Relaxed structures from a DFT study of a regular O atom near the interface of amorphous Al2O3 on amorphous InGaZnO4

They can include metastable forms and reference structures, such as a clean host or a free molecule. Learned potentials proposed many of the starting structures, and made any amorphous part.

A reaction's end (Al52Ga20HIn20O158Zn20, charge +1), relaxed in HSE06:
271
Lattice="11 0 0 0 11 0 0 0 25.6374" pbc="T T T"
O 7.584 9.471 0.213
O 0.262 9.906 0.226
Ga 8.311 3.757 0.302
In 2.595 3.954 0.491
O 5.7 7.203 0.641
Zn 6.924 0.234 0.657
Zn 3.543 0.547 0.657
In 9.407 9.072 1.047
Ga 5.692 5.316 1.064
O 8.99 5.329 1.078
In 10.961 6.132 1.149
In 3.579 7.522 1.062
O 1.392 7.711 1.114
O 5.843 3.227 1.166
O 3.841 5.401 1.291
O 3.06 2.206 1.635
O 9.085 2.684 1.611
Zn 10.996 2.883 1.612
O 3.333 9.819 1.586
O 0.392 0.951 1.723
Zn 1.455 9.644 1.821
O 0.922 4.47 2.186
O 5.817 0.29 2.328
O 9.647 7.537 2.522
O 8.796 10.569 2.478
Ga 5.803 2.113 2.56
O 6.376 5.575 2.857
Zn 8.44 5.803 2.924
Ga 10.362 0.295 3.077
O 4.281 7.708 3.074
Ga 2.842 2.02 3.433
Zn 8.845 2.865 3.513
O 0.398 9.723 3.488
In 4.262 9.884 3.465
O 1.046 6.71 3.714
O 7.152 2.068 3.817
O 4.596 2.673 3.875
Zn 4.979 4.684 3.964
Ga 1.342 4.867 3.971
Ga 10.734 7.977 3.955
O 2.906 0.354 4.15
In 7.367 10.914 4.118
O 9.291 4.554 4.265
Zn 2.865 7.118 4.253
In 6.004 7.335 4.279
O 1.643 3.003 4.372
O 6.012 9.394 4.419
O 10.106 1.454 4.484
O 3.201 5.185 4.576
O 7.879 6.913 5.011
Zn 1.593 10.182 5.025
O 2.948 8.826 5.131
Ga 5.704 2.414 5.489
O 6.147 4.224 5.529
O 8.722 10.069 5.501
Zn 0.126 2.948 5.674
O 10.612 8.12 5.754
O 6.586 0.898 5.941
O 0.843 4.903 5.893
In 8.225 5.016 5.947
O 5.057 6.84 6.124
In 2.78 4.038 6.378
In 9.749 0.535 6.475
O 4.139 2.325 6.584
In 8.627 8.234 6.559
Zn 0.254 6.534 6.714
O 0.803 10.737 6.724
In 3.848 8.281 6.92
Zn 2.734 0.939 7.083
O 9.743 2.583 7.056
O 1.493 2.534 7.194
O 4.178 10.385 7.289
Zn 5.618 5.365 7.352
O 9.362 6.322 7.374
O 1.705 7.681 7.622
In 6.354 10.835 7.658
O 7.429 4.409 7.776
O 7.048 8.847 7.822
Ga 0.793 9.295 7.899
O 3.979 4.483 8.03
O 8.425 0.417 8.157
In 8.09 2.548 8.509
Ga 4.394 2.694 8.554
O 6.07 1.864 8.667
O 10.119 9.073 8.681
In 0.233 3.014 8.809
Zn 8.539 5.503 9.007
O 4.183 8.311 9.01
O 3.312 1.154 9.09
Ga 3.852 10.209 9.158
O 5.91 6.082 9.257
O 1.956 9.772 9.322
O 10.938 1.124 9.635
O 9.43 3.795 9.646
Zn 2.228 7.599 9.591
In 6.27 8.101 9.598
O 5.62 10.362 9.897
O 1.632 3.91 10.029
In 9.356 10.903 9.984
Zn 1.657 0.511 10.131
O 8.293 7.057 10.227
Ga 9.959 7.904 10.161
Ga 4.669 5.268 10.323
O 4.495 3.404 10.387
O 0.461 6.937 10.437
Zn 6.14 1.304 10.569
O 8.092 1.495 10.602
O 3.194 6.392 10.745
Ga 2.827 3.038 11.194
O 9.718 9.359 11.348
In 1.153 5.327 11.629
O 2.182 1.413 11.714
In 9.211 2.833 11.732
O 3.306 9.275 11.786
O 5.425 5.909 12.003
Zn 7.529 6.237 11.96
Ga 4.184 7.459 11.987
O 5.835 8.479 12.036
Zn 4.962 10.281 12.028
O 5.282 1.126 12.263
O 10.956 3.665 12.302
O 8.127 4.501 12.411
O 2.801 4.262 12.539
O 10.129 1.069 12.883
Ga 0.962 1.267 13.07
Ga 9.787 8.841 13.122
O 8.289 7.705 13.239
Ga 2.295 9.095 13.338
Zn 4.352 4.854 13.429
O 3.233 7.333 13.526
O 0.519 8.295 13.509
Ga 5.947 1.969 13.71
O 0.515 5.641 13.672
O 7.783 2.177 13.781
Ga 6.652 8.401 13.772
O 1.575 10.746 13.906
O 5.857 3.788 14.016
Al 0.081 3.995 14.088
Al 7.738 4.031 14.061
O 6.709 10.151 14.225
O 1.01 2.513 14.373
Al 0.637 6.981 14.724
H 8.415 9.937 14.668
O 9.404 9.87 14.694
In 9.368 1.27 14.859
O 9.453 3.73 14.875
O 7.485 5.55 15.046
O 3.156 9.228 15.099
O 5.732 7.582 15.23
O 4.14 5.684 15.348
Al 3.66 7.497 15.332
O 5.376 1.401 15.405
Al 2.007 10.453 15.635
O 10.227 7.243 15.736
Al 6.311 10.928 15.743
Al 5.839 5.662 15.825
O 1.998 6.771 15.774
O 3.11 3.4 15.853
Al 1.45 2.534 16.112
O 0.697 4.279 16.094
Al 2.491 5.048 16.108
Al 8.632 6.495 16.075
O 7.952 0.358 16.279
O 2.284 1.006 16.32
O 0.519 9.689 16.344
Al 4.636 2.739 16.412
O 8.178 8.241 16.386
Al 9.874 8.935 16.355
O 10.589 1.899 16.537
Al 9.871 3.607 16.713
O 5.781 4.08 16.771
O 5.572 9.745 16.8
Al 6.5 8.188 16.938
O 8.957 5.152 17.207
O 8.119 2.831 17.282
O 3.984 7.67 17.302
O 6.676 6.363 17.359
Al 7.304 4.34 17.631
O 2.781 10.176 17.692
Al 7.945 1.19 17.833
O 4.335 1.934 17.933
O 2.547 5.221 17.875
Al 4.234 9.315 17.856
Al 1.065 9.613 18.046
O 1.583 2.591 18.078
Al 2.682 1.07 18.151
Al 2.743 6.891 18.339
O 10.146 9.101 18.386
O 10.364 3.532 18.525
O 6.518 0.536 18.642
Al 10.927 1.801 18.645
O 1.374 7.976 18.551
Al 1.183 4.315 18.66
O 6.727 8.471 18.716
O 0.889 0.198 18.823
O 9.364 0.836 18.794
O 0.143 5.76 18.882
Al 9.48 5.064 19.219
Al 7.218 6.774 19.161
O 7.489 4.767 19.339
O 8.965 6.857 19.314
Al 10.718 7.436 19.254
Al 5.149 1.515 19.476
O 4.569 9.356 19.636
Al 9.505 10.293 19.618
Al 6.398 9.957 19.795
O 3.369 0.894 19.884
O 3.462 6.756 19.951
O 0.484 1.91 20.442
O 1.887 4.257 20.359
O 5.956 6.387 20.358
O 6.011 2.812 20.453
O 8.025 10.143 20.48
Al 0.995 0.192 20.708
Al 4.859 7.77 20.744
Al 6.162 4.628 20.805
O 2.096 9.763 20.842
O 5.6 0.359 20.873
O 9.784 4.729 20.942
Al 3.779 10.48 20.943
O 0.129 7.491 20.976
O 10.482 10.318 21.037
Al 2.963 5.488 21.067
O 6.217 8.792 21.444
Al 1.308 3.005 21.48
O 4.383 4.572 21.642
Al 6.617 1.673 21.82
Al 0.069 5.796 21.807
Al 1.682 8.18 21.767
O 3.629 8.247 22.006
Al 7.608 9.624 22.122
O 8.278 2.354 22.246
O 1.83 6.294 22.153
O 7.201 4.861 22.308
Al 8.891 4.213 22.395
O 0.998 0.458 22.515
O 2.692 2.454 22.506
O 0.437 3.981 22.632
O 3.878 10.945 22.745
Al 10.616 10.23 22.849
Al 4.148 3.361 22.916
O 7.006 0.109 22.991
O 9.072 9.079 22.971
O 5.616 2.394 23.122
O 9.796 5.954 23.077
Al 2.465 0.845 23.295
O 0.772 8.853 23.264
O 5.046 6.459 23.601
Al 4.157 7.922 23.634
Al 6.591 5.766 23.714
Al 5.363 10.846 23.72
Al 9.289 7.47 23.757
Al 8.713 1.732 23.864
O 10 0.528 24.159
O 9.321 3.553 24.2
O 7.592 7.173 24.185
O 5.374 9.14 24.233
Al 0.111 3.922 24.327
O 4.07 3.477 24.679
O 2.837 8.058 24.761
O 2.138 0.521 24.95
Al 5.723 2.647 25.018
Al 1.046 8.396 25.004
O 6.703 4.622 25.106
O 5.202 0.814 25.215
O 7.511 1.962 25.17
O 1.01 5.119 25.222
O 10.275 7.662 25.221
Al 6.562 8.226 25.183
O 0.572 2.556 25.328
Al 0.432 0.733 25.485
